Relaxed crystal structures

ThS (Fm-3m), relaxed in r2SCAN:
{"group": "Fm-3m", "cell": {"a": 5.723}, "sites": [["Th", "4a", 0, 0, 0], ["S", "4b", 0.5, 0.5, 0.5]]}

Dy3AsS2 (Immm), relaxed in r2SCAN:
{"group": "Immm", "cell": {"a": 3.975, "b": 5.611, "c": 11.871}, "sites": [["Dy", "2a", 0, 0, 0], ["Dy", "4i", 0, 0, 0.3322], ["As", "2d", 0.5, 0, 0.5], ["S", "4j", 0.5, 0, 0.1661]]}

Tb5AsS5 (C2/m), relaxed in r2SCAN:
{"group": "C2/m", "cell": {"a": 12.524, "b": 5.582, "c": 7.926, "beta": 108.37}, "sites": [["Tb", "2a", 0, 0, 0], ["Tb", "4i", 0.3343, 0, 0.6613], ["Tb", "4i", 0.3387, 0, 0.1765], ["As", "2b", 0, 0.5, 0], ["S", "2d", 0, 0.5, 0.5], ["S", "4i", 0.1689, 0, 0.3321], ["S", "4i", 0.1719, 0, 0.8408]]}

Sc4AsS3 (I4/mmm), relaxed in r2SCAN:
{"group": "I4/mmm", "cell": {"a": 5.285, "c": 10.554}, "sites": [["Sc", "4c", 0, 0.5, 0], ["Sc", "4e", 0, 0, 0.2508], ["As", "2a", 0, 0, 0], ["S", "2b", 0, 0, 0.5], ["S", "4d", 0, 0.5, 0.25]]}

Y2AsS (R-3m), relaxed in r2SCAN:
{"group": "R-3m", "cell": {"a": 4.027, "c": 19.596}, "sites": [["Y", "6c", 0, 0, 0.2499], ["As", "3a", 0, 0, 0], ["S", "3b", 0, 0, 0.5]]}
